Relaxed structures from a DFT study of N on O's site in amorphous In-Ga-Zn oxide (In:Ga:Zn = 1:1:4)

They can include metastable forms and reference structures, such as a clean host or a free molecule. Learned potentials proposed many of the starting structures, and made any amorphous part.

A periodic cell (Ga12In12NO83Zn48, charge +1), relaxed in r2SCAN:
156
Lattice="12.5209 0 0 0 12.5209 0 0 0 12.5209" pbc="T T T"
Zn 10.964 11.209 0.022
O 5.941 4.525 0.117
Zn 11.211 2.053 0.253
Ga 7.258 7.617 0.252
Zn 11.728 8.127 0.274
O 8.524 8.965 0.345
Zn 7.634 10.658 0.264
O 3.086 3.507 0.482
O 5.271 0.981 0.604
In 9.835 5.259 0.616
Ga 3.644 1.762 0.735
O 5.687 8.481 0.68
O 8.395 3.784 0.938
In 1.919 9.348 1.014
O 0.408 2.628 1.108
In 1.064 0.454 1.279
O 0.854 5.367 1.272
O 8.127 6.489 1.505
O 1.991 11.177 1.907
In 9.236 0.056 2.006
O 10.431 1.792 2.041
O 12.41 8.649 1.955
O 10.889 11.306 2.002
Zn 6.277 0.394 2.098
In 6.657 4.804 2.072
O 7.451 11.314 2.054
Ga 12.412 4.11 2.201
O 2.839 1.238 2.324
O 2.879 8.011 2.266
Zn 1.42 6.77 2.438
O 10.724 4.843 2.516
Zn 8.954 2.957 2.707
In 4.909 8.371 2.656
Zn 8.597 7.716 2.897
Ga 11.337 9.809 2.892
O 7.826 1.302 2.973
O 5.423 6.322 3.097
O 5.14 3.533 3.212
Zn 3.336 11.742 3.203
O 0.401 0.602 3.423
O 5.026 0.249 3.641
O 6.874 8.543 3.563
O 9.69 9.206 3.586
Zn 7.831 10.216 3.589
Zn 1.841 2.056 3.718
O 8.059 4.445 3.689
Zn 11.401 1.724 3.846
O 0.382 3.342 3.835
O 0.58 6.529 4.13
O 4.404 10.057 4.129
Ga 4.984 2.008 4.183
Zn 4.378 5.081 4.16
Zn 9.815 5.334 4.212
O 12.352 10.081 4.41
Ga 0.556 11.754 4.677
O 9.843 2.179 4.822
Zn 6.702 7.013 4.755
Zn 8.246 0.958 4.882
O 8.853 6.963 4.9
Zn 0.375 8.245 4.96
Zn 5.627 11.395 4.974
O 7.569 11.429 5.034
O 2.369 11.709 5.062
O 3.311 2.046 5.186
Zn 7.079 4 5.302
In 0.486 4.831 5.323
O 2.81 4.893 5.306
O 6.414 2.175 5.381
Zn 10.003 8.657 5.439
O 5.761 5.466 5.651
Zn 3.118 9.887 5.656
O 10.954 4.939 5.85
O 12.043 0.074 5.962
O 1.97 8.407 6.061
Zn 2.618 6.616 6.349
Zn 3.224 0.342 6.416
Zn 9.93 3.311 6.364
Ga 2.805 3.356 6.394
O 11.477 7.939 6.377
O 5.152 0.036 6.68
O 0.963 3.13 6.777
O 8.265 4.395 6.776
Zn 8.441 6.321 6.766
O 8.242 0.659 6.91
Zn 8.133 11.162 6.897
Ga 6.48 1.291 7.032
O 6.895 7.555 7.011
O 9.92 10.266 7.019
Zn 0.375 1.328 7.331
O 0.971 5.869 7.257
Ga 5.598 6.241 7.325
Ga 11.465 11.349 7.25
In 11.364 6.216 7.569
O 3.991 6.991 7.59
O 0.402 10.371 7.572
O 3.52 10.435 7.591
Zn 0.79 8.488 7.767
O 2.169 0.717 8.027
O 3.352 3.635 8.094
O 6.723 10.631 8.133
Zn 9.657 0.92 8.303
O 9.963 2.818 8.255
O 6.433 2.454 8.382
O 9.443 6.702 8.382
Zn 10.085 8.771 8.431
Zn 1.897 11.236 8.428
Zn 4.981 11.477 8.412
O 11.581 0.297 8.512
Zn 8.008 3.546 8.54
Zn 3.708 8.692 8.508
Zn 6.822 8.704 8.594
In 1.442 4.446 8.808
O 6.125 5.396 8.887
Zn 5.108 3.692 9
O 11.784 8.048 9.144
O 11.904 5.085 9.338
O 1.981 8.536 9.368
O 8.565 9.074 9.611
O 8.985 12.22 9.608
Zn 8.19 6.133 9.803
O 5.233 8.532 9.768
Zn 7.697 10.868 9.847
In 2.895 1.644 9.945
O 4.287 12.47 9.989
In 10.612 3.596 10.124
O 1.126 2.838 10.205
O 1.172 11.343 10.247
O 8.581 4.284 10.315
Zn 5.259 6.597 10.286
Zn 12.242 0.201 10.374
Zn 0.425 9.469 10.399
Zn 11.683 6.643 10.475
O 4.387 3.001 10.639
O 2.194 5.384 10.638
O 10.466 1.706 10.984
Zn 2.634 7.75 11.049
Ga 8.89 0.748 11.096
O 7.056 6.849 11.135
O 7.321 1.628 11.211
N 3.51 5.987 11.178
Zn 9.522 8.744 11.247
Zn 5.75 0.471 11.28
O 6.43 11.025 11.33
Zn 2.882 11.513 11.27
Zn 5.176 9.492 11.545
O 11.226 9.665 11.507
Zn 7.37 3.443 11.806
Ga 4.281 4.383 11.926
O 10.459 6.92 11.92
O 3.291 9.75 11.907
O 2.549 0.796 12.034
O 11.347 4.154 12.043
O 0.989 8.209 11.978
In 1.166 4.004 12.118
O 12.157 0.199 12.32
O 9.137 12.064 12.479

A periodic cell (Ga12In12NO83Zn48, charge +1), relaxed in HSE06:
156
Lattice="12.5209 0 0 0 12.5209 0 0 0 12.5209" pbc="T T T"
Zn 10.967 11.213 0.04
O 5.93 4.515 0.131
Zn 11.217 2.059 0.248
Ga 7.263 7.615 0.243
Zn 11.745 8.142 0.268
O 8.521 8.962 0.322
Zn 7.642 10.657 0.269
O 3.088 3.5 0.469
O 5.261 0.974 0.612
In 9.847 5.265 0.621
Ga 3.641 1.76 0.739
O 5.701 8.482 0.688
O 8.4 3.813 0.928
In 1.934 9.356 1.03
O 0.406 2.638 1.1
In 1.068 0.46 1.279
O 0.875 5.362 1.268
O 8.128 6.496 1.499
O 1.987 11.185 1.898
In 9.234 0.06 1.995
O 10.419 1.794 2.03
O 12.406 8.662 1.96
O 10.864 11.302 2.016
Zn 6.274 0.388 2.105
In 6.656 4.823 2.067
O 7.46 11.319 2.053
Ga 12.418 4.121 2.19
O 2.823 1.245 2.318
O 2.89 8.016 2.264
Zn 1.424 6.772 2.442
O 10.739 4.863 2.505
In 4.915 8.363 2.647
Zn 8.928 2.949 2.677
Zn 8.579 7.713 2.908
Ga 11.332 9.81 2.898
O 7.836 1.289 2.967
O 5.425 6.326 3.088
O 5.151 3.532 3.221
Zn 3.328 11.732 3.213
O 0.395 0.602 3.422
O 5.016 0.259 3.64
O 6.862 8.55 3.568
O 9.688 9.202 3.587
Zn 7.835 10.219 3.585
Zn 1.833 2.055 3.72
O 8.057 4.439 3.669
Zn 11.397 1.746 3.818
O 0.38 3.355 3.823
O 0.591 6.527 4.139
O 4.398 10.055 4.129
Ga 4.979 2.011 4.191
Zn 4.386 5.081 4.155
Zn 9.812 5.32 4.207
O 12.348 10.084 4.41
Ga 0.55 11.756 4.672
O 9.853 2.165 4.834
Zn 6.699 7.033 4.773
Zn 8.253 0.961 4.883
O 8.848 6.954 4.892
Zn 0.367 8.241 4.977
Zn 5.62 11.404 4.971
O 7.561 11.427 5.031
O 2.359 11.711 5.066
O 3.309 2.056 5.19
Zn 7.074 4.001 5.284
In 0.48 4.83 5.317
O 2.803 4.9 5.292
O 6.415 2.171 5.377
Zn 9.999 8.649 5.434
O 5.765 5.473 5.645
Zn 3.111 9.886 5.662
O 10.959 4.939 5.851
O 12.061 0.054 5.979
O 1.955 8.411 6.078
Zn 3.223 0.35 6.417
Zn 9.935 3.31 6.367
Ga 2.788 3.373 6.382
Zn 2.603 6.613 6.353
O 11.46 7.927 6.385
O 5.151 0.043 6.682
O 0.957 3.123 6.754
O 8.263 4.385 6.759
Zn 8.446 6.306 6.763
O 8.236 0.656 6.913
Zn 8.131 11.164 6.891
Ga 6.481 1.291 7.024
O 6.903 7.547 7.008
O 9.923 10.27 7.021
Zn 0.383 1.321 7.336
O 0.966 5.846 7.26
Ga 5.596 6.246 7.316
Ga 11.467 11.344 7.259
O 4.004 7.021 7.547
In 11.369 6.205 7.569
O 0.38 10.36 7.634
O 3.516 10.44 7.597
Zn 0.791 8.483 7.789
O 2.177 0.725 8.04
O 3.338 3.679 8.069
O 6.725 10.632 8.136
Zn 9.659 0.917 8.309
O 9.955 2.815 8.261
O 6.423 2.455 8.367
O 9.451 6.683 8.374
Zn 10.095 8.756 8.418
Zn 1.893 11.244 8.432
Zn 4.979 11.48 8.409
O 11.579 0.292 8.517
Zn 8.005 3.536 8.524
Zn 3.702 8.692 8.508
Zn 6.821 8.708 8.589
In 1.447 4.444 8.818
O 6.105 5.398 8.874
Zn 5.09 3.687 8.977
O 11.782 8.016 9.149
O 11.898 5.058 9.326
O 1.987 8.526 9.384
O 8.578 9.064 9.603
O 8.976 12.232 9.618
Zn 8.183 6.124 9.799
O 5.23 8.528 9.767
Zn 7.712 10.859 9.84
In 2.9 1.636 9.971
O 4.286 12.472 9.998
In 10.593 3.595 10.126
O 1.155 2.847 10.211
O 8.575 4.279 10.3
Zn 5.253 6.596 10.277
O 1.186 11.344 10.26
Zn 12.254 0.184 10.378
Zn 0.441 9.468 10.409
Zn 11.659 6.609 10.469
O 4.376 3.008 10.623
O 2.206 5.376 10.644
O 10.457 1.718 10.99
Ga 8.889 0.751 11.103
O 7.052 6.843 11.134
Zn 2.641 7.752 11.071
O 7.324 1.627 11.229
N 3.492 5.967 11.163
Zn 9.539 8.748 11.242
Zn 5.758 0.462 11.295
O 6.444 11.022 11.329
Zn 2.893 11.511 11.277
Zn 5.185 9.494 11.548
O 11.236 9.674 11.511
Zn 7.371 3.447 11.809
Ga 4.28 4.38 11.921
O 10.472 6.918 11.934
O 3.307 9.757 11.933
O 2.549 0.797 12.04
O 11.347 4.17 12.029
O 1.011 8.236 12.005
In 1.176 4 12.119
O 12.162 0.201 12.329
O 9.142 12.069 12.48

A periodic cell (Ga12In12NO83Zn48, net moment 1 μB), relaxed in r2SCAN:
156
Lattice="12.5209 0 0 0 12.5209 0 0 0 12.5209" pbc="T T T"
O 5.938 4.455 0.168
Zn 11.889 8.064 0.177
Zn 7.704 10.644 0.22
Zn 11.211 2.05 0.257
Ga 7.384 7.664 0.291
O 8.661 8.993 0.324
O 3.041 3.615 0.446
O 5.29 1.094 0.602
In 9.855 5.28 0.595
Ga 3.655 1.881 0.746
O 5.772 8.461 0.665
O 8.412 3.799 0.93
In 2.098 9.437 0.998
O 0.396 2.671 1.128
In 1.111 0.502 1.294
O 0.78 5.438 1.26
O 8.178 6.495 1.537
O 12.421 8.569 1.935
In 9.266 0.017 1.994
O 10.432 1.767 2.039
O 1.917 11.201 2.039
O 7.447 11.313 2.005
O 10.921 11.264 1.981
Zn 6.275 0.399 2.07
In 6.66 4.809 2.08
Ga 12.414 4.16 2.219
O 2.86 1.331 2.335
O 2.904 8.031 2.278
Zn 1.298 6.908 2.401
O 10.702 4.832 2.512
In 4.931 8.356 2.627
Zn 8.946 2.94 2.666
O 7.841 1.276 2.946
Ga 11.362 9.751 2.852
Zn 8.618 7.691 2.955
O 5.428 6.316 3.121
O 5.101 3.541 3.221
Zn 3.35 11.689 3.246
O 0.41 0.642 3.444
O 6.871 8.551 3.545
Zn 7.833 10.22 3.538
O 5.016 0.231 3.623
O 9.691 9.222 3.574
Zn 1.835 2.094 3.738
O 8.035 4.405 3.685
Zn 11.396 1.75 3.838
O 0.374 3.372 3.844
O 0.588 6.548 4.14
Ga 4.936 1.997 4.159
Zn 4.35 5.085 4.185
Zn 9.78 5.308 4.198
O 4.407 10.034 4.174
O 12.36 10.06 4.38
Ga 0.567 11.732 4.621
O 9.844 2.146 4.839
Zn 6.649 7.046 4.77
Zn 8.23 0.956 4.863
O 8.829 6.961 4.874
Zn 0.371 8.247 4.999
Zn 5.636 11.377 4.973
O 7.577 11.414 5.001
O 2.366 11.672 5.085
O 3.292 2.062 5.217
O 6.385 2.152 5.342
Zn 7.019 3.991 5.288
In 0.462 4.858 5.328
O 2.794 4.895 5.36
Zn 9.983 8.72 5.431
O 5.718 5.468 5.68
Zn 3.131 9.858 5.723
O 10.913 4.915 5.805
O 12.091 12.506 5.976
O 1.936 8.413 6.136
O 11.431 7.951 6.334
Zn 3.213 0.341 6.395
Zn 9.893 3.303 6.373
Ga 2.762 3.362 6.447
Zn 2.578 6.611 6.434
O 5.13 0.004 6.656
O 8.219 4.391 6.745
Zn 8.363 6.31 6.702
O 0.91 3.108 6.772
O 8.182 0.65 6.888
O 6.836 7.598 6.931
Zn 8.139 11.161 6.87
Ga 6.429 1.288 7.004
O 9.924 10.27 7.012
Zn 0.366 1.295 7.309
O 0.907 5.853 7.258
Ga 5.566 6.283 7.345
Ga 11.486 11.322 7.292
In 11.263 6.23 7.516
O 3.964 7.015 7.646
O 3.518 10.399 7.667
O 0.341 10.307 7.81
Zn 0.775 8.416 7.857
O 2.175 0.717 7.999
O 6.739 10.647 8.111
O 9.791 2.736 8.232
O 3.227 3.633 8.181
Zn 9.632 0.85 8.261
O 6.299 2.492 8.313
O 9.338 6.764 8.282
Zn 10.137 8.755 8.435
Zn 1.906 11.259 8.441
Zn 4.99 11.475 8.417
O 11.588 0.314 8.505
Zn 7.905 3.533 8.503
Zn 6.9 8.721 8.533
Zn 3.728 8.678 8.663
In 1.169 4.353 8.801
O 6.145 5.45 8.891
Zn 5.051 3.803 8.978
O 11.594 4.869 9.08
O 11.757 7.825 9.083
O 1.979 8.45 9.445
O 8.622 9.087 9.612
O 9.002 12.168 9.583
Zn 8.322 6.11 9.773
O 5.359 8.609 9.776
Zn 7.702 10.835 9.844
In 2.931 1.714 9.89
O 4.336 0.042 9.96
In 10.463 3.498 10.107
O 1.087 2.726 10.202
O 8.482 4.24 10.29
O 1.27 11.443 10.286
Zn 12.32 0.325 10.386
Zn 11.888 6.378 10.443
Zn 5.556 6.721 10.418
Zn 0.609 9.55 10.471
O 4.401 3.072 10.627
O 1.163 5.555 10.618
Zn 2.327 7.156 10.923
O 10.515 1.619 10.962
Ga 8.924 0.683 11.075
O 7.377 1.603 11.197
N 3.93 6.157 11.225
O 7.328 6.862 11.184
Zn 9.65 8.666 11.209
Zn 5.775 0.489 11.3
O 6.474 11.068 11.331
Zn 2.965 11.687 11.304
O 11.357 9.646 11.456
Zn 5.201 9.517 11.558
Zn 7.359 3.409 11.829
O 10.577 6.874 11.849
Ga 4.292 4.436 11.911
O 11.253 4.073 12.013
O 1.194 8.298 12.027
O 2.562 0.933 12.056
In 1.073 4.02 12.101
O 3.538 10.156 12.196
O 12.205 0.208 12.351
Zn 11.048 11.178 12.519
O 9.209 12.028 12.464

A periodic cell (Ga12In12NO83Zn48, net moment 1 μB), relaxed in HSE06:
156
Lattice="12.5209 0 0 0 12.5209 0 0 0 12.5209" pbc="T T T"
Zn 11.051 11.185 0.015
O 5.938 4.441 0.183
Zn 11.894 8.088 0.183
Zn 7.714 10.648 0.226
Zn 11.22 2.059 0.254
Ga 7.39 7.66 0.277
O 8.655 8.99 0.301
O 3.044 3.607 0.433
O 5.279 1.085 0.608
In 9.873 5.288 0.601
Ga 3.651 1.877 0.749
O 5.782 8.454 0.664
O 8.425 3.827 0.918
In 2.145 9.444 0.992
O 0.395 2.683 1.123
In 1.117 0.503 1.295
O 0.807 5.435 1.267
O 8.181 6.503 1.528
In 9.265 0.02 1.985
O 10.423 1.766 2.03
O 12.384 8.544 1.961
O 1.93 11.202 2.013
O 7.457 11.32 2.005
O 10.894 11.253 1.994
Zn 6.271 0.395 2.079
In 6.665 4.824 2.075
Ga 12.425 4.17 2.214
O 2.841 1.34 2.327
O 2.916 8.04 2.274
Zn 1.277 6.93 2.41
O 10.719 4.853 2.505
Zn 8.924 2.931 2.635
In 4.939 8.338 2.613
O 7.851 1.263 2.939
Ga 11.349 9.746 2.862
Zn 8.601 7.695 2.956
O 5.43 6.313 3.107
O 5.108 3.536 3.232
Zn 3.343 11.662 3.263
O 0.405 0.633 3.444
O 6.854 8.556 3.542
Zn 7.826 10.223 3.538
O 5.002 0.24 3.622
O 9.677 9.222 3.579
Zn 1.826 2.088 3.742
O 8.033 4.396 3.664
Zn 11.393 1.766 3.813
O 0.371 3.379 3.837
Ga 4.928 1.998 4.168
Zn 4.352 5.081 4.177
Zn 9.777 5.296 4.193
O 0.606 6.55 4.163
O 4.4 10.032 4.184
O 12.355 10.061 4.378
Ga 0.558 11.729 4.624
Zn 6.649 7.058 4.775
Zn 8.236 0.959 4.863
O 9.856 2.127 4.852
O 8.815 6.948 4.861
Zn 0.351 8.245 5.027
Zn 5.625 11.389 4.975
O 7.566 11.414 5
O 2.355 11.67 5.09
O 3.287 2.068 5.223
O 6.381 2.149 5.339
Zn 7.011 3.991 5.268
In 0.454 4.854 5.324
O 2.788 4.896 5.349
Zn 9.966 8.711 5.427
O 5.721 5.477 5.667
Zn 3.122 9.853 5.735
O 10.915 4.916 5.807
O 12.107 12.487 5.994
O 1.913 8.421 6.16
O 11.398 7.939 6.346
Zn 3.21 0.346 6.397
Zn 9.895 3.301 6.373
Ga 2.743 3.374 6.438
Zn 2.557 6.609 6.43
O 5.128 0.013 6.662
O 8.214 4.378 6.725
Zn 8.367 6.295 6.699
O 0.903 3.103 6.759
O 8.177 0.65 6.89
O 6.847 7.591 6.929
Zn 8.137 11.168 6.864
Ga 6.431 1.291 6.997
O 9.926 10.28 7.012
Zn 0.372 1.289 7.315
O 0.902 5.827 7.257
Ga 5.562 6.29 7.328
Ga 11.486 11.32 7.307
In 11.273 6.214 7.522
O 3.971 7.048 7.594
O 3.511 10.407 7.677
Zn 0.775 8.418 7.887
O 0.316 10.303 7.871
O 2.18 0.722 8.009
O 6.743 10.649 8.114
O 9.788 2.74 8.236
O 3.21 3.658 8.164
Zn 9.632 0.857 8.267
O 6.295 2.492 8.302
O 9.349 6.739 8.273
Zn 10.148 8.736 8.409
Zn 1.898 11.266 8.448
Zn 4.989 11.479 8.415
O 11.585 0.313 8.51
Zn 7.903 3.531 8.488
Zn 6.899 8.726 8.525
Zn 3.723 8.676 8.658
In 1.171 4.345 8.807
O 6.115 5.45 8.868
Zn 5.034 3.795 8.956
O 11.602 4.846 9.078
O 11.756 7.79 9.078
O 1.985 8.451 9.464
O 8.641 9.075 9.597
O 8.997 12.185 9.591
Zn 8.336 6.112 9.778
O 5.358 8.605 9.768
Zn 7.726 10.825 9.834
In 2.935 1.711 9.909
O 4.339 0.052 9.966
In 10.454 3.499 10.107
O 1.112 2.732 10.207
O 8.485 4.24 10.274
O 1.281 11.453 10.3
Zn 12.328 0.324 10.393
Zn 11.882 6.353 10.446
Zn 5.556 6.719 10.397
Zn 0.629 9.567 10.492
O 4.388 3.082 10.613
O 1.164 5.54 10.622
Zn 2.31 7.149 10.934
O 10.513 1.631 10.965
Ga 8.928 0.689 11.081
O 7.386 1.605 11.219
N 3.934 6.146 11.231
O 7.326 6.856 11.176
Zn 9.667 8.671 11.204
Zn 5.789 0.486 11.31
O 6.496 11.064 11.324
Zn 2.981 11.693 11.305
O 11.366 9.655 11.466
Zn 5.221 9.521 11.553
Zn 7.372 3.42 11.827
Ga 4.303 4.426 11.914
O 10.589 6.872 11.86
O 11.252 4.085 12.002
O 2.562 0.933 12.061
In 1.081 4.024 12.107
O 1.206 8.318 12.055
O 3.559 10.162 12.19
O 12.209 0.213 12.364
O 9.215 12.037 12.468

A periodic cell (Ga12In12NO83Zn48, charge -1), relaxed in r2SCAN:
156
Lattice="12.5209 0 0 0 12.5209 0 0 0 12.5209" pbc="T T T"
O 5.9 4.418 0.169
Zn 11.963 8.018 0.151
Zn 7.712 10.631 0.219
Zn 11.187 2.061 0.274
Ga 7.412 7.675 0.315
O 8.696 8.999 0.334
O 3.025 3.612 0.431
O 5.285 1.075 0.628
In 9.836 5.281 0.595
O 5.799 8.484 0.68
Ga 3.658 1.891 0.752
O 8.401 3.787 0.878
In 2.123 9.413 0.988
O 0.375 2.666 1.151
In 1.115 0.486 1.31
O 0.777 5.426 1.284
O 8.191 6.496 1.554
O 12.451 8.542 1.934
O 10.957 11.243 1.942
O 7.451 11.275 2.013
In 9.278 12.48 2.005
Zn 6.268 0.355 2.08
O 10.417 1.732 2.056
In 6.626 4.782 2.059
O 1.895 11.165 2.06
Ga 12.404 4.152 2.242
O 2.85 1.329 2.349
O 2.914 8.034 2.309
Zn 1.34 6.882 2.406
O 10.686 4.797 2.505
Zn 8.888 2.877 2.573
In 4.945 8.348 2.63
Ga 11.365 9.722 2.798
O 7.845 1.211 2.952
Zn 8.661 7.674 3.014
O 5.402 6.287 3.1
O 5.031 3.514 3.205
Zn 3.339 11.642 3.264
O 0.387 0.613 3.47
O 6.867 8.532 3.537
O 4.998 0.204 3.635
O 7.976 4.266 3.628
O 9.707 9.243 3.61
Zn 7.806 10.194 3.566
Zn 1.821 2.066 3.761
Zn 11.375 1.746 3.854
O 0.362 3.346 3.86
O 0.617 6.502 4.138
Ga 4.906 1.978 4.153
Zn 4.333 5.06 4.196
Zn 9.727 5.188 4.177
O 4.413 10.024 4.204
O 12.234 10.046 4.437
O 8.699 6.749 4.747
Zn 6.653 6.957 4.698
Ga 0.534 11.711 4.659
Zn 8.208 0.974 4.889
O 9.855 2.094 4.912
Zn 0.35 8.174 5.005
Zn 5.641 11.379 5
O 7.592 11.405 5.024
O 2.337 11.623 5.089
O 3.276 2.039 5.245
O 6.364 2.137 5.325
Zn 7.009 3.981 5.288
In 0.469 4.826 5.35
O 2.796 4.87 5.402
Zn 10.31 9.273 5.458
O 5.702 5.448 5.668
Zn 3.141 9.815 5.745
O 10.918 4.892 5.794
O 12.115 12.502 6.035
O 1.892 8.409 6.143
O 11.375 7.971 6.318
Zn 3.204 0.296 6.389
Zn 9.869 3.308 6.404
Ga 2.778 3.342 6.492
Zn 2.567 6.603 6.472
Zn 8.418 6.384 6.635
O 5.123 -0.001 6.673
O 8.227 4.432 6.702
O 0.917 3.111 6.784
O 8.113 0.686 6.931
O 6.873 7.631 6.917
Zn 8.111 11.213 6.909
Ga 6.364 1.349 7.033
O 9.956 10.397 7.072
Zn 0.386 1.324 7.331
O 0.896 5.845 7.273
Ga 5.62 6.305 7.323
Ga 11.518 11.421 7.442
In 11.24 6.224 7.491
O 4.03 7.102 7.529
O 3.516 10.382 7.672
Zn 0.758 8.419 7.873
O 0.322 10.318 7.897
O 2.187 0.699 7.994
O 6.744 10.637 8.135
Zn 9.586 0.896 8.295
O 6.153 2.622 8.259
O 9.684 2.768 8.258
O 3.179 3.602 8.252
O 9.322 6.767 8.273
Zn 10.127 8.727 8.433
Zn 4.994 11.447 8.425
Zn 7.786 3.634 8.469
Zn 6.904 8.705 8.544
Zn 1.931 11.245 8.478
O 11.602 0.429 8.562
Zn 3.74 8.649 8.689
In 1.136 4.324 8.837
O 6.268 5.459 8.825
O 11.555 4.829 9.042
Zn 4.953 3.994 9.135
O 11.743 7.784 9.057
O 1.978 8.437 9.436
O 8.645 9.095 9.624
O 9.028 12.152 9.586
Zn 8.191 6.121 9.708
O 5.367 8.639 9.796
In 2.979 1.707 9.855
Zn 7.71 10.832 9.863
O 4.339 0 9.962
In 10.38 3.524 10.118
O 1.041 2.587 10.196
O 8.422 4.271 10.294
O 1.298 11.47 10.315
Zn 12.484 0.553 10.418
Zn 11.829 6.348 10.423
Zn 5.502 6.759 10.546
Zn 0.679 9.556 10.501
O 1.056 5.495 10.643
O 4.485 2.909 10.689
N 3.89 5.88 10.787
Zn 2.382 7.027 10.846
O 10.485 1.654 10.988
Ga 8.93 0.673 11.081
O 7.382 1.591 11.18
O 7.314 6.91 11.193
Zn 9.683 8.66 11.22
Zn 5.754 0.539 11.293
O 6.487 11.09 11.344
Zn 2.988 11.696 11.329
O 11.414 9.621 11.466
Zn 5.221 9.539 11.57
Zn 7.314 3.409 11.793
Ga 4.26 4.442 11.856
O 10.585 6.878 11.865
O 11.231 4.074 12.017
O 1.272 8.234 12.016
O 2.557 0.921 12.093
In 1.058 4.002 12.128
O 3.576 10.185 12.247
O 12.212 0.245 12.356
Zn 11.085 11.198 12.455
O 9.226 12.012 12.465

A periodic cell (Ga12In12NO83Zn48, charge -1), relaxed in HSE06:
156
Lattice="12.5209 0 0 0 12.5209 0 0 0 12.5209" pbc="T T T"
O 5.897 4.406 0.187
Zn 11.966 8.046 0.162
Zn 7.726 10.636 0.222
Zn 11.197 2.072 0.273
Ga 7.423 7.672 0.297
O 8.694 8.997 0.302
O 3.028 3.61 0.416
O 5.273 1.067 0.633
In 9.853 5.291 0.601
O 5.81 8.474 0.674
Ga 3.655 1.893 0.75
O 8.414 3.815 0.867
In 2.17 9.416 0.975
O 0.374 2.682 1.148
In 1.13 0.486 1.307
O 0.802 5.426 1.302
O 8.196 6.505 1.543
O 10.409 1.732 2.047
O 12.418 8.521 1.964
O 1.913 11.163 2.03
O 10.934 11.234 1.954
O 7.462 11.28 2.011
In 9.278 12.485 1.993
Zn 6.263 0.351 2.087
In 6.631 4.798 2.054
Ga 12.41 4.162 2.242
O 2.831 1.348 2.338
O 2.928 8.043 2.302
Zn 1.313 6.91 2.424
Zn 8.867 2.868 2.541
O 10.699 4.817 2.499
In 4.955 8.323 2.608
Ga 11.349 9.718 2.808
O 7.853 1.2 2.943
Zn 8.646 7.675 3.019
O 5.405 6.282 3.088
O 5.031 3.508 3.214
Zn 3.333 11.602 3.282
O 0.383 0.602 3.471
O 6.849 8.537 3.531
O 4.98 0.208 3.631
O 7.97 4.255 3.606
O 9.694 9.246 3.617
Zn 7.801 10.196 3.563
Zn 11.371 1.757 3.831
Zn 1.809 2.062 3.762
O 0.355 3.352 3.857
Ga 4.892 1.975 4.158
Zn 4.333 5.053 4.19
Zn 9.722 5.176 4.171
O 0.626 6.505 4.169
O 4.405 10.019 4.216
O 12.215 10.049 4.445
O 8.68 6.728 4.731
Zn 6.648 6.968 4.702
Ga 0.523 11.711 4.667
Zn 8.207 0.981 4.887
O 9.865 2.077 4.921
Zn 5.63 11.388 5.002
O 7.579 11.406 5.02
Zn 0.318 8.163 5.05
O 2.323 11.614 5.094
O 3.267 2.042 5.25
O 6.354 2.132 5.319
Zn 6.997 3.981 5.266
In 0.459 4.819 5.351
O 2.788 4.868 5.399
Zn 10.319 9.313 5.459
O 5.699 5.454 5.657
O 10.919 4.895 5.799
Zn 3.129 9.806 5.759
O 12.133 12.488 6.056
O 1.867 8.409 6.17
O 11.322 7.97 6.341
Zn 3.2 0.297 6.386
Zn 9.868 3.304 6.403
Ga 2.759 3.347 6.489
Zn 2.55 6.596 6.475
Zn 8.42 6.364 6.625
O 5.119 0.006 6.676
O 8.218 4.414 6.681
O 0.908 3.106 6.777
O 8.103 0.695 6.932
O 6.88 7.624 6.908
Zn 8.105 11.229 6.902
Ga 6.359 1.357 7.025
O 9.96 10.426 7.067
Zn 0.394 1.319 7.344
O 0.887 5.819 7.275
Ga 5.618 6.312 7.307
In 11.25 6.206 7.503
O 4.033 7.114 7.496
Ga 11.521 11.425 7.464
O 3.511 10.384 7.68
Zn 0.76 8.421 7.911
O 0.304 10.314 7.948
O 2.197 0.7 7.999
O 6.749 10.64 8.134
O 6.139 2.626 8.247
O 3.158 3.608 8.243
Zn 9.587 0.904 8.298
O 9.684 2.774 8.262
O 9.33 6.736 8.259
Zn 10.139 8.697 8.391
Zn 4.994 11.45 8.421
Zn 7.78 3.623 8.453
Zn 6.908 8.712 8.53
Zn 1.925 11.25 8.486
O 11.603 0.431 8.572
Zn 3.739 8.641 8.682
In 1.131 4.307 8.845
O 6.258 5.465 8.805
O 11.562 4.806 9.048
Zn 4.934 4.008 9.128
O 11.745 7.748 9.057
O 1.988 8.436 9.458
O 8.671 9.086 9.597
O 9.022 12.173 9.593
Zn 8.183 6.109 9.696
O 5.372 8.636 9.784
Zn 7.736 10.821 9.849
In 2.993 1.711 9.856
O 4.345 0.011 9.964
In 10.368 3.526 10.121
O 1.059 2.571 10.188
O 8.418 4.263 10.277
O 1.313 11.476 10.328
Zn 12.517 0.57 10.428
Zn 11.829 6.321 10.434
Zn 5.503 6.762 10.533
Zn 0.698 9.569 10.523
O 1.062 5.471 10.647
O 4.481 2.915 10.68
N 3.898 5.871 10.788
Zn 2.382 7.015 10.852
O 10.478 1.67 10.997
Ga 8.933 0.681 11.088
O 7.389 1.592 11.205
O 7.319 6.906 11.182
Zn 9.702 8.661 11.205
Zn 5.766 0.535 11.303
O 6.512 11.085 11.334
Zn 3.006 11.708 11.329
O 11.425 9.63 11.478
Zn 5.243 9.545 11.561
Zn 7.323 3.418 11.794
Ga 4.269 4.441 11.855
O 10.601 6.878 11.879
O 11.232 4.092 12.008
O 1.282 8.246 12.04
O 2.558 0.923 12.097
In 1.068 4.015 12.146
O 3.595 10.188 12.232
O 12.222 0.253 12.368
Zn 11.091 11.21 12.469
O 9.234 12.021 12.466
